Relaxed structures: BiAt

In BiAt, one Bi atom in 12 (5-fold site) was replaced by P, Te or Pb. All runs used one cell of 24 atoms, in which the atoms and the lattice relaxed.

P substituting for Bi (5-fold site) in BiAt (C2/m), 1 in 12, relaxed in r2SCAN+D3(BJ):
24
Lattice="-7.5819 -6.5735 0.2043 -7.5819 6.5735 0.2043 3.1877 0 -10.2344" pbc="T T T"
At -2.743 -2.225 -8.97
At -2.743 2.225 -8.97
At -10.324 0 -8.675
Bi -0.65 0 -7.977
Bi -8.219 -2.171 -7.702
Bi -8.219 2.171 -7.702
At -5.995 -4.394 -7.181
At -5.995 4.394 -7.181
At -5.97 0 -7.118
Bi -3.235 -2.205 -5.089
Bi -3.235 2.205 -5.089
Bi -1.176 0 -4.956
Bi -8.707 -2.219 -4.676
Bi -10.784 0 -4.691
Bi -8.707 2.219 -4.676
At -5.8 -4.59 -2.727
At -5.996 0 -2.685
At -5.8 4.59 -2.727
Bi -3.779 -2.227 -2.079
Bi -3.779 2.227 -2.079
P -11.318 0 -1.979
At -1.671 0 -1.099
At -9.434 -1.979 -0.94
At -9.434 1.979 -0.94

P substituting for Bi (5-fold site) in BiAt (C2/m), 1 in 12, relaxed in rVV10:
24
Lattice="-7.5232 -6.7033 0.3502 -7.5232 6.7033 0.3502 3.3593 0 -10.2605" pbc="T T T"
At -2.523 -2.284 -8.975
At -2.523 2.284 -8.975
At -10.01 0 -8.542
Bi -0.425 0 -7.924
Bi -7.916 -2.219 -7.482
Bi -7.916 2.219 -7.482
At -5.652 -4.492 -7.044
At -5.652 4.492 -7.044
At -5.628 0 -6.942
Bi -3.139 -2.256 -5.069
Bi -3.139 2.256 -5.069
Bi -1.057 0 -4.857
Bi -10.619 0 -4.508
Bi -8.509 -2.27 -4.408
Bi -8.509 2.27 -4.408
At -5.862 -4.667 -2.661
At -5.862 4.667 -2.661
At -6.031 0 -2.583
Bi -3.785 -2.278 -2.009
Bi -3.785 2.278 -2.009
P -11.28 0 -1.76
At -1.673 0 -0.993
At -9.375 -2.008 -0.659
At -9.375 2.008 -0.659

Te substituting for Bi (5-fold site) in BiAt (C2/m), 1 in 12, spin-polarized, relaxed in r2SCAN+D3(BJ):
24
Lattice="-7.5422 -6.6623 0.1882 -7.5422 6.6623 0.1882 3.1474 0 -10.26" pbc="T T T"
At -2.672 -2.234 -8.978
At -2.672 2.234 -8.978
At -10.224 0 -8.718
Bi -0.627 0 -7.953
Bi -8.117 -2.229 -7.756
Bi -8.117 2.229 -7.756
At -5.931 -4.463 -7.166
At -5.916 0 -7.172
At -5.931 4.463 -7.166
Bi -3.235 -2.228 -5.11
Bi -3.235 2.228 -5.11
Bi -10.71 0 -4.963
Bi -1.183 0 -4.935
Bi -8.666 -2.266 -4.724
Bi -8.666 2.266 -4.724
At -6.086 -4.394 -2.701
At -5.994 0 -2.72
At -6.086 4.394 -2.701
Bi -3.808 -2.244 -2.098
Te -11.349 0 -2.096
Bi -3.808 2.244 -2.098
At -1.753 0 -1.075
At -9.228 -2.239 -0.953
At -9.228 2.239 -0.953

Te substituting for Bi (5-fold site) in BiAt (C2/m), 1 in 12, spin-polarized, relaxed in rVV10:
24
Lattice="-7.5319 -6.8269 0.3757 -7.5319 6.8269 0.3757 3.3985 0 -10.2532" pbc="T T T"
At -2.416 -2.308 -8.924
At -2.416 2.308 -8.924
At -9.93 0 -8.472
Bi -0.357 0 -7.865
Bi -7.823 -2.288 -7.444
Bi -7.823 2.288 -7.444
At -5.595 -4.579 -6.941
At -5.589 0 -6.906
At -5.595 4.579 -6.941
Bi -3.111 -2.269 -5.064
Bi -3.111 2.269 -5.064
Bi -1.038 0 -4.807
Bi -10.578 0 -4.705
Bi -8.52 -2.329 -4.369
Bi -8.52 2.329 -4.369
At -6.115 -4.474 -2.635
At -6.066 0 -2.553
At -6.115 4.474 -2.635
Bi -3.805 -2.274 -2.011
Bi -3.805 2.274 -2.011
Te -11.391 0 -1.817
At -1.719 0 -0.955
At -9.272 -2.295 -0.582
At -9.272 2.295 -0.582

Pb substituting for Bi (5-fold site) in BiAt (C2/m), 1 in 12, spin-polarized, relaxed in r2SCAN+D3(BJ):
24
Lattice="-7.5115 -6.6436 0.1659 -7.5115 6.6436 0.1659 3.0974 0 -10.3461" pbc="T T T"
At -2.616 -2.228 -9.077
At -10.025 0 -9.088
At -2.616 2.228 -9.077
Bi -0.583 0 -8.002
Bi -8.041 -2.237 -7.83
Bi -8.041 2.237 -7.83
At -5.852 -4.448 -7.234
At -5.862 0 -7.219
At -5.852 4.448 -7.234
Bi -3.237 -2.214 -5.163
Bi -10.753 0 -5.155
Bi -3.237 2.214 -5.163
Bi -1.179 0 -4.98
Bi -8.717 -2.193 -4.825
Bi -8.717 2.193 -4.825
At -6.11 -4.36 -2.793
At -6.057 0 -2.755
At -6.11 4.36 -2.793
Bi -3.848 -2.237 -2.151
Bi -3.848 2.237 -2.151
Pb -11.41 0 -2.015
At -1.792 0 -1.089
At -9.303 -2.261 -0.861
At -9.303 2.261 -0.861

Pb substituting for Bi (5-fold site) in BiAt (C2/m), 1 in 12, spin-polarized, relaxed in rVV10:
24
Lattice="-7.5144 -6.7588 0.297 -7.5144 6.7588 0.297 3.2791 0 -10.3455" pbc="T T T"
At -2.467 -2.269 -9.058
At -2.467 2.269 -9.058
At -9.899 0 -8.881
Bi -0.402 0 -7.955
Bi -7.855 -2.277 -7.636
Bi -7.855 2.277 -7.636
At -5.623 -4.533 -7.077
At -5.623 0 -7.068
At -5.623 4.533 -7.077
Bi -3.16 -2.254 -5.14
Bi -3.16 2.254 -5.14
Bi -10.688 0 -4.952
Bi -1.078 0 -4.889
Bi -8.619 -2.23 -4.594
Bi -8.619 2.23 -4.594
At -6.162 -4.437 -2.687
At -6.114 0 -2.652
At -6.162 4.437 -2.687
Bi -3.851 -2.278 -2.084
Bi -3.851 2.278 -2.084
Pb -11.433 0 -1.782
At -1.76 0 -0.985
At -9.262 -2.306 -0.651
At -9.262 2.306 -0.651
